Relaxed point defects in La2Hf2O5S2 (I4/mmm)

Each is one defect in a periodic cell, named by the atoms that it adds and removes. Nearby atoms may have rearranged, and its site needn't be the most stable one. Unless it was free, the lattice is the bulk crystal's, which may come from another functional.

O in place of one Hf atom (Hf17La18O46S18, charge -4), loosely relaxed in r2SCAN:
99
Lattice="12.083 0 0 0 12.083 0 6.0415 6.0415 12.0481" pbc="T T T"
Hf 8.092 12.078 1.806
Hf 4.076 4.034 1.905
Hf 8.088 4.019 1.914
Hf 12.14 4.063 1.88
Hf 4.058 8.03 1.894
Hf 12.118 8.034 1.896
Hf 8.087 8.052 1.914
Hf 4.116 12.08 1.885
O 10.097 4.078 2.339
O 4.131 10.036 2.348
O 9.941 12.064 2.323
O 4.145 2.032 2.369
O 8.026 2.003 2.4
O 2.086 4.116 2.366
O 6.083 4.057 2.427
O 4.11 6.035 2.414
O 8.063 6.035 2.409
O 2.072 7.972 2.363
O 6.072 8.008 2.414
O 10.084 7.997 2.354
O 8.014 10.066 2.407
O 12.19 2.234 2.536
O 12.117 6.045 2.504
O 6.106 12.076 2.527
O 12.151 9.857 2.571
O 2.304 12.08 2.579
La 10.262 1.91 3.783
La 10.219 10.209 3.83
La 1.974 10.164 3.888
La 1.991 14 3.891
La 6.007 10.005 4.026
La 6.078 6.031 4.052
La 10.113 6.041 4.066
La 14.117 6.038 4.07
La 6.046 14.092 4.072
O 9.057 12.173 4.664
S 8.116 3.983 4.85
S 4.04 4.01 4.863
S 12.116 4.065 4.948
S 4.02 8.046 4.864
S 12.112 8.014 4.95
S 8.105 8.072 4.851
S 4.118 12.076 4.98
S 12.191 12.088 5.013
S 7.603 11.95 5.352
S 6.062 6.04 7.023
S 10.066 6.044 7.106
S 14.124 6.041 7.119
S 6.02 10.053 7.179
S 10.052 10.083 7.155
S 14.126 10.069 7.152
S 6.036 14.138 7.184
S 10.047 14.088 7.169
S 14.129 14.11 7.154
La 8.045 4.047 7.935
La 12.09 4.021 7.895
La 4.067 4.051 7.944
La 4.061 8.042 7.94
La 8.04 8.038 7.928
La 12.093 8.064 7.893
La 4.046 12.095 7.938
La 12.093 12.089 7.908
La 8.061 12.089 8.122
O 8.104 6.047 9.523
O 12.086 6.045 9.499
O 16.098 6.048 9.531
O 6.054 8.079 9.535
O 10.091 8.058 9.57
O 14.097 8.066 9.563
O 8.074 10.067 9.627
O 12.098 10.069 9.576
O 16.109 10.073 9.614
O 6.043 12.089 9.599
O 10.094 12.083 9.637
O 14.105 12.087 9.6
O 8.072 14.108 9.64
O 12.101 14.104 9.58
O 16.111 14.105 9.612
O 6.054 16.099 9.553
O 10.093 16.116 9.581
O 14.098 16.108 9.567
Hf 14.105 6.045 10.019
Hf 10.082 6.046 10.068
Hf 6.039 10.048 10.082
Hf 10.101 10.056 10.086
Hf 14.104 10.069 10.084
Hf 6.039 14.13 10.093
Hf 10.1 14.114 10.079
Hf 14.106 14.104 10.085
Hf 6.067 6.05 10.19
O 14.023 6.042 11.928
O 10.159 6.048 11.985
O 6.112 6.064 11.964
O 6.07 10.105 11.991
O 10.133 10.062 12.015
O 14.087 10.057 12.019
O 6.054 14.084 12.004
O 10.125 14.09 12.008
O 14.093 14.108 12.02

O in place of one Hf atom (Hf17La18O46S18, charge -3, atomic moments summing to 0.7 μB), loosely relaxed in r2SCAN:
99
Lattice="12.083 0 0 0 12.083 0 6.0415 6.0415 12.0481" pbc="T T T"
Hf 4.072 4.034 1.918
Hf 8.09 4.039 1.891
Hf 12.129 4.062 1.897
Hf 4.047 8.022 1.898
Hf 12.113 8.027 1.906
Hf 8.085 8.054 1.901
Hf 4.1 12.082 1.887
Hf 8.094 12.089 1.86
O 8.024 2.039 2.337
O 4.113 10.036 2.348
O 4.15 2.027 2.379
O 2.078 4.094 2.375
O 6.083 4.057 2.427
O 10.09 4.08 2.362
O 4.095 6.033 2.421
O 8.067 6.047 2.421
O 2.062 7.981 2.369
O 6.065 8.01 2.402
O 10.078 8.012 2.371
O 8.024 10.059 2.398
O 9.949 12.08 2.418
O 12.111 6.043 2.509
O 12.151 2.233 2.563
O 12.127 9.856 2.579
O 2.286 12.085 2.567
O 6.1 12.074 2.569
La 10.244 1.931 3.813
La 10.221 10.195 3.819
La 1.954 10.167 3.897
La 1.97 13.998 3.899
La 6.049 2.016 4.017
La 6.09 6.031 4.046
La 5.965 9.979 3.976
La 10.106 6.047 4.073
La 14.108 6.035 4.077
O 8.483 12.273 4.351
S 4.058 3.996 4.859
S 8.112 3.975 4.853
S 4.024 8.05 4.867
S 8.097 8.106 4.858
S 12.107 4.07 4.955
S 12.103 8.012 4.953
S 4.088 12.071 4.965
S 12.112 12.09 5.022
S 7.477 11.815 5.5
S 6.082 6.044 7.005
S 10.079 6.044 7.109
S 14.144 6.041 7.107
S 6.089 10.099 7.148
S 14.14 10.066 7.139
S 6.109 14.072 7.119
S 14.142 14.105 7.134
S 10.046 10.106 7.15
S 10.045 14.064 7.152
La 8.076 4.048 7.933
La 12.117 4.03 7.895
La 4.071 4.054 7.932
La 4.066 8.034 7.939
La 8.075 8.04 7.939
La 12.116 8.06 7.896
La 4.049 12.088 7.929
La 12.116 12.085 7.914
La 8.116 12.091 8.238
O 8.127 6.045 9.528
O 12.113 6.046 9.509
O 16.111 6.046 9.521
O 6.07 8.09 9.513
O 6.069 16.082 9.512
O 10.118 8.058 9.571
O 14.124 8.061 9.571
O 12.119 10.063 9.571
O 16.138 10.07 9.579
O 6.062 12.09 9.626
O 14.13 12.089 9.584
O 12.123 14.11 9.57
O 16.14 14.104 9.573
O 10.119 16.116 9.57
O 14.126 16.11 9.567
O 8.097 10.065 9.673
O 10.127 12.085 9.673
O 8.095 14.113 9.67
Hf 10.107 6.045 10.072
Hf 14.124 6.042 10.056
Hf 6.054 10.049 10.105
Hf 10.134 10.043 10.109
Hf 14.127 10.07 10.066
Hf 6.053 14.128 10.11
Hf 10.135 14.129 10.097
Hf 14.129 14.105 10.071
Hf 6.079 6.045 10.152
O 6.094 6.045 11.928
O 10.166 6.048 11.989
O 14.045 6.033 11.966
O 6.051 10.092 12.008
O 10.155 10.051 12.031
O 14.112 10.096 11.998
O 6.041 14.089 12.014
O 10.139 14.098 12.017
O 14.116 14.098 12.006

S in place of one La atom (Hf18La17O45S19, charge +1), loosely relaxed in r2SCAN:
99
Lattice="12.083 0 0 0 12.083 0 6.0415 6.0415 12.0481" pbc="T T T"
O 0.023 3.981 0.002
O 3.992 3.999 0.034
O 0.02 8.091 0.003
O 3.99 8.073 0.036
O 8.079 12.074 0.007
Hf 12.1 12.077 1.842
Hf 8.048 4.033 1.902
Hf 12.096 4.025 1.928
Hf 8.048 8.039 1.901
Hf 12.095 8.048 1.93
Hf 4.014 12.077 1.932
Hf 8.038 12.077 1.923
Hf 4.032 4.024 1.954
Hf 4.032 8.047 1.956
O 8.065 2.011 2.428
O 10.071 4.011 2.423
O 12.086 6.036 2.43
O 10.071 8.06 2.424
O 8.064 10.06 2.431
O 6.034 12.076 2.424
O 10.107 12.077 2.444
O 4.018 2.004 2.463
O 12.088 1.972 2.478
O 2.014 4.016 2.475
O 6.051 4.023 2.473
O 4.033 6.035 2.469
O 8.061 6.036 2.478
O 6.052 8.046 2.471
O 2.013 8.055 2.473
O 4.019 10.068 2.462
O 12.086 10.101 2.48
O 1.974 12.079 2.521
La 10.047 2.031 3.962
La 10.046 10.039 3.965
La 6.065 6.034 4.102
La 10.072 6.036 4.109
La 14.087 6.038 4.112
La 14.141 10.019 4.12
La 6.051 10.065 4.105
La 6.052 14.087 4.104
La 14.139 14.132 4.117
S 4.038 4.025 4.917
S 12.052 3.999 4.907
S 4.042 8.042 4.91
S 12.052 8.071 4.908
S 4.031 12.077 4.902
S 8.089 12.075 4.899
S 8.111 3.973 4.964
S 8.109 8.096 4.968
S 12.093 12.076 5.071
S 6.031 6.034 7.143
S 10.078 6.034 7.143
S 14.072 6.034 7.132
S 6.038 10.082 7.135
S 10.325 10.4 7.084
S 11.647 12.09 7.084
S 10.329 13.753 7.079
S 6.035 14.078 7.138
S 14.013 10.101 7.157
S 14.005 14.05 7.157
La 3.991 4.002 7.959
La 8.016 4.047 8.003
La 8.016 8.024 7.997
La 12.112 8.059 8.031
La 16.068 8.078 7.965
La 16.027 12.076 7.995
La 12.111 16.096 8.033
La 7.98 12.077 8.064
O 10.011 8.058 9.526
O 8.05 10.031 9.516
O 8.05 14.124 9.516
O 10.012 16.096 9.523
O 8.035 6.034 9.572
O 12.071 6.033 9.643
O 16.102 6.036 9.588
O 6.047 8.043 9.58
O 14.112 8.033 9.576
O 16.115 10.021 9.587
O 6.04 12.077 9.646
O 16.114 14.137 9.582
O 6.048 16.112 9.581
O 14.114 16.12 9.569
O 12.052 9.906 9.743
O 9.902 12.078 9.741
O 14.246 12.078 9.742
O 12.052 14.251 9.746
Hf 6.012 6.036 10.065
Hf 10.052 6.037 10.097
Hf 14.102 6.035 10.121
Hf 6.017 10.049 10.112
Hf 14.037 10.11 10.099
Hf 14.038 14.045 10.098
Hf 6.016 14.104 10.113
Hf 10.095 10.102 10.16
Hf 10.094 14.052 10.162
O 6.057 6.037 11.996
O 14.085 10.063 12.043
O 14.09 14.095 12.042
O 10.01 18.118 12.043

S in place of one La atom (Hf18La17O45S19, charge -1), loosely relaxed in r2SCAN:
99
Lattice="12.083 0 0 0 12.083 0 6.0415 6.0415 12.0481" pbc="T T T"
O 8.064 4.028 0.001
O 8.066 8.061 0.001
O 3.993 3.953 0.052
O 3.992 8.131 0.05
Hf 8.067 4.033 1.913
Hf 12.103 4.039 1.909
Hf 12.102 8.048 1.91
Hf 8.067 8.055 1.913
Hf 4.044 12.085 1.903
Hf 8.05 12.085 1.904
Hf 12.122 12.084 1.916
Hf 4.039 4.021 1.971
Hf 4.038 8.065 1.969
O 8.062 2.018 2.424
O 12.098 2.037 2.366
O 10.082 4.038 2.421
O 10.081 8.05 2.421
O 12.095 10.049 2.366
O 8.062 10.068 2.425
O 2.054 12.087 2.376
O 10.064 12.083 2.351
O 4.053 2.007 2.464
O 2.023 4.036 2.47
O 6.066 4.034 2.478
O 4.052 6.043 2.459
O 8.064 6.044 2.482
O 12.099 6.043 2.46
O 2.023 8.05 2.465
O 6.065 8.05 2.474
O 4.052 10.08 2.459
O 6.053 12.086 2.452
La 10.1 1.993 3.975
La 10.1 10.088 3.979
La 6.071 6.043 4.103
La 10.087 6.048 4.097
La 14.099 6.047 4.102
La 6.061 10.084 4.097
La 14.106 10.075 4.109
La 6.065 14.082 4.105
La 14.106 14.09 4.114
S 12.099 12.086 4.63
S 4.046 4.032 4.903
S 12.064 4.008 4.908
S 4.049 8.054 4.896
S 12.065 8.077 4.912
S 4.03 12.084 4.906
S 8.096 12.082 4.903
S 8.128 3.974 4.958
S 8.119 8.111 4.966
S 6.044 6.044 7.128
S 10.086 6.045 7.14
S 14.072 6.038 7.128
S 6.05 10.089 7.136
S 10.325 10.425 7.15
S 10.323 13.745 7.146
S 6.039 14.081 7.14
S 14.072 10.057 7.172
S 14.075 14.106 7.18
S 11.527 12.09 7.577
La 3.99 4.009 7.953
La 8.023 4.047 8.005
La 8.03 8.043 8.002
La 12.121 8.099 8.019
La 16.072 8.081 7.959
La 16.008 12.078 7.974
La 12.115 16.069 8.02
La 8.009 12.086 8.079
O 10.009 8.058 9.531
O 8.034 10.008 9.537
O 8.032 14.163 9.536
O 10.006 16.111 9.529
O 8.035 6.043 9.578
O 12.075 6.041 9.608
O 16.106 6.042 9.59
O 6.041 8.045 9.582
O 14.115 8.04 9.584
O 16.114 10.027 9.596
O 6.041 12.084 9.624
O 16.112 14.142 9.592
O 6.038 16.123 9.582
O 14.115 16.128 9.581
O 12.048 9.892 9.791
O 14.247 12.084 9.751
O 12.047 14.278 9.792
O 9.756 12.084 9.921
Hf 6.016 6.043 10.104
Hf 10.062 6.043 10.077
Hf 14.099 6.042 10.103
Hf 6.015 10.059 10.1
Hf 14.04 10.113 10.098
Hf 6.013 14.109 10.1
Hf 14.039 14.055 10.1
Hf 10.08 10.105 10.176
Hf 10.079 14.063 10.174
O 6.048 6.043 12.019
O 10.084 6.044 12.015
O 14.073 6.042 12.032
O 6.064 10.086 12.031
O 6.061 14.083 12.032

S in place of one La atom (Hf18La17O45S19, charge -3), loosely relaxed in r2SCAN:
99
Lattice="12.083 0 0 0 12.083 0 6.0415 6.0415 12.0481" pbc="T T T"
O 0.023 0.02 0.005
O 8.217 4.016 0.044
O 4.016 8.216 0.043
O 3.937 3.937 0.091
Hf 8.087 4.032 1.946
Hf 12.105 4.035 1.928
Hf 8.048 8.049 1.87
Hf 12.119 8.05 1.891
Hf 4.032 8.087 1.946
Hf 4.035 12.105 1.927
Hf 8.049 12.12 1.891
Hf 12.116 12.116 1.946
Hf 4.025 4.025 1.986
O 12.11 10.066 2.344
O 10.065 12.11 2.344
O 8.062 2.026 2.443
O 12.102 2.043 2.429
O 6.057 4.036 2.443
O 12.104 6.048 2.441
O 4.036 6.057 2.443
O 8.065 6.053 2.424
O 2.026 8.062 2.444
O 6.052 8.064 2.423
O 10.08 8.051 2.365
O 8.051 10.081 2.365
O 2.043 12.103 2.429
O 6.047 12.104 2.442
O 4.04 2.013 2.5
O 2.013 4.04 2.499
O 10.097 4.043 2.469
O 4.043 10.098 2.468
La 10.088 10.088 3.833
La 6.049 6.049 4.07
La 10.088 6.054 4.086
La 14.108 6.06 4.108
La 6.055 10.085 4.086
La 14.099 10.086 4.141
La 6.062 14.107 4.108
La 10.085 14.099 4.14
La 14.094 14.095 4.163
S 8.051 8.048 4.839
S 12.099 8.071 4.846
S 8.073 12.098 4.846
S 12.066 12.068 4.759
S 4.045 4.043 4.901
S 12.088 4.041 4.908
S 8.065 4.054 4.882
S 4.053 8.063 4.88
S 4.042 12.089 4.907
S 9.711 9.709 6.598
S 6.027 6.029 7.116
S 10.085 6.039 7.124
S 14.074 6.06 7.138
S 6.04 10.085 7.126
S 6.06 14.078 7.139
S 14.157 10.041 7.172
S 14.102 14.105 7.175
S 10.042 14.161 7.171
S 10.904 10.904 7.719
La 4.007 4.01 7.976
La 8.076 4.021 7.972
La 7.993 7.993 8.023
La 4.015 8.077 7.971
La 12.063 8.185 7.997
La 8.185 12.063 7.998
La 16.052 12.076 7.989
La 12.077 16.054 7.989
O 10.035 8.092 9.526
O 8.092 10.035 9.526
O 16.122 6.037 9.609
O 8.046 6.052 9.625
O 12.081 6.082 9.614
O 6.05 8.045 9.624
O 14.176 8.048 9.588
O 16.176 10.039 9.612
O 6.082 12.081 9.614
O 16.131 14.129 9.587
O 8.049 14.177 9.586
O 6.036 16.121 9.608
O 14.128 16.131 9.587
O 10.039 16.175 9.612
O 14.266 12.066 9.749
O 12.067 14.266 9.748
O 12.132 9.835 10.048
O 9.835 12.132 10.049
Hf 6.03 6.03 10.128
Hf 10.081 6.077 10.099
Hf 14.091 6.055 10.078
Hf 6.078 10.081 10.1
Hf 14.102 10.092 10.149
Hf 14.047 14.047 10.054
Hf 6.056 14.091 10.078
Hf 10.093 14.102 10.149
Hf 10.136 10.136 10.2
O 10.08 6.097 12.046
O 14.07 6.078 12.02
O 6.098 10.08 12.047
O 6.079 14.071 12.02
O 14.096 14.097 12.01

S in place of one La atom (Hf18La17O45S19, charge -5), loosely relaxed in r2SCAN:
99
Lattice="12.083 0 0 0 12.083 0 6.0415 6.0415 12.0481" pbc="T T T"
O 3.974 7.947 0.023
O 8.107 7.946 0.021
O 12.082 8.057 0.001
O 12.083 12.064 0.009
Hf 4.023 4.005 1.896
Hf 8.058 4.005 1.895
Hf 12.082 4.009 1.915
Hf 4.017 8.031 1.908
Hf 8.062 8.03 1.906
Hf 12.082 8.048 1.922
Hf 4.022 12.053 1.892
Hf 8.059 12.053 1.892
Hf 12.082 12.067 1.957
O 4.033 1.989 2.411
O 8.048 1.988 2.409
O 12.083 2.008 2.387
O 2.012 4.019 2.416
O 6.04 4.008 2.37
O 10.069 4.017 2.413
O 4.022 6.02 2.42
O 8.058 6.02 2.418
O 12.083 6.03 2.426
O 6.04 8.032 2.427
O 8.054 10.05 2.411
O 12.081 10.042 2.422
O 4.026 10.05 2.414
O 2.026 12.058 2.4
O 6.04 12.064 2.391
O 10.055 12.057 2.398
O 2.004 8.036 2.453
O 10.076 8.036 2.452
La 6.041 6.03 4.047
La 10.066 6.019 4.077
La 14.098 6.023 4.079
La 6.042 10.05 4.058
La 10.07 10.068 4.131
La 14.091 10.065 4.134
La 6.043 14.076 4.055
La 10.055 14.082 4.1
La 14.106 14.085 4.102
S 4.068 4.046 4.81
S 8.012 4.046 4.811
S 12.083 4.017 4.837
S 4.045 12.048 4.834
S 8.034 12.049 4.837
S 12.085 12.076 4.784
S 4.029 8.037 4.869
S 8.049 8.035 4.868
S 12.082 8.041 4.883
S 9.857 14.199 6.94
S 14.309 14.188 6.939
S 10.1 6.024 7.094
S 14.068 6.036 7.092
S 6.035 6.058 7.089
S 6.039 10.083 7.119
S 6.038 14.057 7.083
S 10.052 10.055 7.169
S 14.118 10.053 7.168
La 4.032 4 7.954
La 8.041 3.997 7.957
La 4.005 8.059 7.968
La 8.076 8.054 7.97
La 12.082 8.117 8.003
La 8.137 12.125 8.026
La 16.031 12.12 8.02
La 12.087 15.912 8.012
S 12.083 12.998 8.777
O 9.94 16.117 9.484
O 14.226 16.118 9.486
O 12.082 6.031 9.587
O 8.039 6.056 9.601
O 16.125 6.059 9.6
O 6.04 8.025 9.593
O 10.039 8.008 9.572
O 14.126 8.008 9.571
O 8.021 9.944 9.584
O 16.142 9.946 9.585
O 6.039 12.069 9.627
O 8.022 14.159 9.565
O 16.139 14.157 9.562
O 6.037 16.127 9.604
O 12.082 9.878 9.782
O 9.663 12.051 9.863
O 14.502 12.051 9.86
Hf 6.04 6.035 10.117
Hf 10.073 5.999 10.063
Hf 14.091 5.999 10.062
Hf 6.04 10.048 10.087
Hf 10.089 10.118 10.075
Hf 14.074 10.117 10.075
Hf 6.04 14.099 10.096
Hf 10.271 14.079 10.112
Hf 13.893 14.082 10.11
O 12.08 15.075 10.43
O 10.035 9.997 12.034
O 14.129 9.996 12.034
O 6.041 10.054 12.036
O 10.052 18.085 12.014
O 14.111 18.085 12.014

S in place of one La atom (Hf18La17O45S19, charge -2, atomic moments summing to 0.7 μB), loosely relaxed in r2SCAN:
99
Lattice="12.083 0 0 0 12.083 0 6.0415 6.0415 12.0481" pbc="T T T"
O 8.187 4.01 0.042
O 4.01 8.189 0.042
O 3.957 3.956 0.072
Hf 12.102 4.035 1.926
Hf 8.045 8.046 1.873
Hf 12.116 8.045 1.895
Hf 4.031 8.083 1.949
Hf 4.034 12.102 1.925
Hf 8.044 12.116 1.895
Hf 12.12 12.121 1.936
Hf 4.027 4.028 1.98
Hf 8.082 4.032 1.95
O 12.108 10.064 2.338
O 10.064 12.108 2.338
O 12.101 2.044 2.421
O 12.103 6.047 2.45
O 8.061 6.052 2.442
O 10.078 8.048 2.36
O 6.051 8.061 2.442
O 8.048 10.079 2.36
O 2.044 12.102 2.421
O 6.046 12.102 2.449
O 4.041 2.015 2.493
O 8.06 2.023 2.458
O 2.014 4.043 2.494
O 6.055 4.036 2.454
O 10.093 4.042 2.466
O 4.036 6.056 2.454
O 2.023 8.061 2.458
O 4.042 10.094 2.466
La 10.088 10.088 3.81
La 6.055 6.055 4.086
La 10.089 6.059 4.09
La 14.097 6.063 4.113
La 6.059 10.087 4.09
La 14.091 10.09 4.127
La 6.06 14.097 4.109
La 10.09 14.089 4.126
La 14.092 14.092 4.159
S 12.068 12.069 4.739
S 4.044 4.044 4.898
S 8.071 4.044 4.893
S 12.082 4.033 4.916
S 4.044 8.07 4.892
S 8.08 8.078 4.874
S 12.076 8.085 4.876
S 4.034 12.083 4.914
S 8.085 12.077 4.875
S 9.842 9.843 6.633
S 6.038 6.04 7.122
S 10.093 6.045 7.134
S 14.071 6.05 7.143
S 6.048 10.093 7.135
S 6.05 14.074 7.142
S 14.099 10.039 7.185
S 10.04 14.101 7.185
S 14.092 14.095 7.179
S 11.028 11.03 7.69
La 4.007 4.01 7.965
La 8.068 4.022 7.968
La 8.015 8.014 8.008
La 4.019 8.072 7.968
La 12.115 8.091 8.041
La 8.092 12.114 8.041
La 16.03 12.079 7.982
La 12.079 16.031 7.982
O 10.044 8.091 9.515
O 8.092 10.043 9.515
O 16.125 6.04 9.603
O 8.05 6.06 9.608
O 12.087 6.071 9.612
O 6.06 8.049 9.608
O 14.167 8.033 9.584
O 16.166 10.03 9.598
O 6.072 12.086 9.612
O 16.122 14.127 9.586
O 8.034 14.167 9.582
O 6.039 16.124 9.602
O 14.126 16.121 9.587
O 10.03 16.166 9.597
O 14.259 12.059 9.749
O 12.06 14.259 9.748
O 12.126 9.824 9.99
O 9.824 12.126 9.992
Hf 6.035 6.034 10.12
Hf 14.108 6.033 10.092
Hf 10.074 6.069 10.099
Hf 6.07 10.073 10.1
Hf 14.102 10.09 10.15
Hf 14.04 14.039 10.06
Hf 6.034 14.107 10.092
Hf 10.09 14.101 10.15
Hf 10.135 10.134 10.189
O 6.069 6.066 12.042
O 10.081 6.091 12.04
O 14.07 6.073 12.025
O 6.092 10.081 12.042
O 6.074 14.071 12.025
O 14.087 14.088 12.013

S in place of one La atom (Hf18La17O45S19, charge -4, atomic moments summing to 0.7 μB), loosely relaxed in r2SCAN:
99
Lattice="12.083 0 0 0 12.083 0 6.0415 6.0415 12.0481" pbc="T T T"
Hf 4.052 4.054 1.716
Hf 8.071 4.025 1.867
Hf 12.113 4.04 1.879
Hf 4.022 8.074 1.869
Hf 8.061 8.064 1.865
Hf 12.09 8.075 1.885
Hf 4.038 12.117 1.88
Hf 8.072 12.094 1.884
Hf 12.097 12.1 1.923
O 4.061 2.044 2.403
O 8.084 2.018 2.401
O 12.101 2.044 2.373
O 6.063 3.959 2.449
O 10.085 4.041 2.403
O 2.039 4.063 2.414
O 8.075 6.042 2.384
O 3.963 6.063 2.433
O 12.093 6.056 2.392
O 2.015 8.084 2.4
O 6.04 8.077 2.381
O 10.074 8.061 2.395
O 4.037 10.09 2.401
O 8.059 10.076 2.397
O 12.092 10.074 2.375
O 2.041 12.104 2.371
O 6.055 12.094 2.391
O 10.071 12.092 2.377
La 6.038 2.04 4.038
La 2.041 6.045 4.034
La 6.032 6.033 4.012
La 10.077 6.051 4.034
La 6.045 10.081 4.032
La 2.044 2.043 4.061
La 10.088 10.085 4.09
La 14.095 10.096 4.084
La 10.094 14.099 4.084
S 12.101 12.107 4.743
S 8.069 4.044 4.85
S 12.096 4.037 4.845
S 4.047 8.071 4.844
S 8.044 8.052 4.83
S 12.092 8.062 4.831
S 4.033 12.095 4.842
S 8.066 12.093 4.832
S 4.044 4.049 4.892
S 10.085 6.046 7.075
S 14.092 6.05 7.09
S 6.054 6.059 7.08
S 6.043 10.085 7.072
S 10.045 10.051 7.073
S 14.138 10.053 7.12
S 6.05 14.099 7.092
S 10.05 14.14 7.125
S 14.129 14.136 7.129
La 4.023 4.027 7.932
La 8.072 4.031 7.935
La 4.024 8.075 7.931
La 8.091 8.094 7.945
La 12.07 8.146 7.931
La 8.141 12.072 7.936
La 16.048 12.094 7.943
La 12.089 16.052 7.948
O 14.17 8.039 9.545
O 10.043 8.053 9.527
O 8.047 10.049 9.519
O 16.139 10.04 9.541
O 8.037 14.172 9.548
O 10.033 16.144 9.544
O 12.092 6.049 9.578
O 16.131 6.048 9.572
O 8.055 6.054 9.575
O 6.048 8.059 9.573
O 6.047 12.095 9.579
O 16.132 14.146 9.552
O 6.044 16.134 9.573
O 14.144 16.135 9.551
O 12.091 9.806 9.68
O 9.813 12.093 9.69
O 14.283 12.084 9.71
O 12.082 14.281 9.71
Hf 14.058 10.105 10.037
Hf 10.102 14.063 10.039
Hf 14.061 14.061 10.048
Hf 6.051 6.055 10.083
Hf 10.079 6.067 10.059
Hf 14.105 6.052 10.055
Hf 6.062 10.082 10.058
Hf 6.048 14.107 10.056
Hf 10.13 10.133 10.19
O 10.099 6.047 12.003
O 6.049 6.051 12.02
O 14.102 6.052 12.003
O 9.534 9.566 11.986
O 14.181 9.965 11.996
O 6.044 10.101 12.002
S 11.638 11.613 12.003
O 6.049 14.104 12.004
O 9.972 14.182 11.998
O 14.177 14.174 11.999

S in place of one Hf atom (Hf17La18O45S19, charge -2), loosely relaxed in r2SCAN:
99
Lattice="12.083 0 0 0 12.083 0 6.0415 6.0415 12.0481" pbc="T T T"
O 8.046 0.023 0.018
O 4.041 4.051 0.012
O 8.045 4.052 0.019
O 8.042 8.072 0.006
S 11.542 11.367 1.216
Hf 12.068 4.065 1.941
Hf 12.067 8.027 1.891
Hf 4.022 8.087 1.934
Hf 8.043 8.089 1.942
Hf 4.042 12.117 1.917
Hf 4.022 4.062 1.951
Hf 8.044 4.06 1.959
Hf 7.985 12.105 1.967
O 12.11 10.123 2.198
O 4.074 2.061 2.418
O 7.987 2.059 2.44
O 2.019 4.113 2.421
O 10.039 4.128 2.44
O 1.996 8.101 2.393
O 10.062 8.1 2.421
O 4.09 10.082 2.424
O 6.032 4.108 2.47
O 4.017 6.083 2.462
O 8.04 6.085 2.472
O 12.073 6.09 2.482
O 6.03 8.039 2.457
O 7.954 10.075 2.46
O 6.021 12.117 2.543
O 12.052 2.247 2.629
O 2.219 12.099 2.613
O 9.766 12.084 2.795
La 13.993 14.037 3.936
La 1.998 10.217 3.975
La 10.143 14.055 4.003
La 6.028 6.07 4.085
La 10.069 6.075 4.099
La 14.09 6.08 4.099
La 6.011 10.09 4.128
La 10.023 10.18 4.108
La 6.017 14.117 4.127
S 12.078 8.157 4.843
S 4.003 4.049 4.906
S 8.056 4.053 4.914
S 4.003 8.09 4.917
S 8.052 8.077 4.935
S 12.09 4.134 4.988
S 4.055 12.092 5.011
S 12.076 12.058 5.047
S 7.943 12.087 5.069
S 6.039 6.053 7.183
S 10.089 6.072 7.152
S 14.128 6.067 7.178
S 6.037 10.022 7.215
S 10.07 10.059 7.187
S 14.118 10.052 7.187
S 6.037 14.101 7.169
S 10.082 14.095 7.169
S 14.102 14.103 7.174
La 4.021 4.005 7.946
La 8.087 4.003 7.919
La 12.101 4.028 7.955
La 4.036 8.051 8.009
La 8.074 8.055 7.983
La 12.107 8.067 7.97
La 4.028 12.078 7.967
La 8.056 12.079 7.98
La 12.099 12.084 7.965
O 8.095 6.017 9.546
O 6.062 16.069 9.493
O 12.107 6.041 9.607
O 14.117 8.047 9.642
O 10.083 8.053 9.62
O 8.069 10.06 9.631
O 12.095 10.055 9.627
O 16.12 10.055 9.639
O 6.05 12.07 9.6
O 10.082 12.079 9.627
O 14.109 12.08 9.634
O 8.069 14.091 9.611
O 12.094 14.095 9.624
O 16.116 14.095 9.619
O 10.091 16.107 9.597
O 14.106 16.113 9.618
O 16.154 6.013 9.678
O 6.071 8.012 9.694
Hf 6.113 5.955 10.083
Hf 10.098 6.034 10.105
Hf 14.12 6.035 10.148
Hf 6.053 10.042 10.131
Hf 10.082 10.069 10.134
Hf 14.106 10.069 10.139
Hf 6.051 14.076 10.086
Hf 10.083 14.097 10.115
Hf 14.103 14.099 10.123
O 6.448 17.478 11.937
O 10.08 6.052 12.019
O 18.119 10.062 12.044
O 6.036 14.022 12.014
O 10.079 14.111 12.046
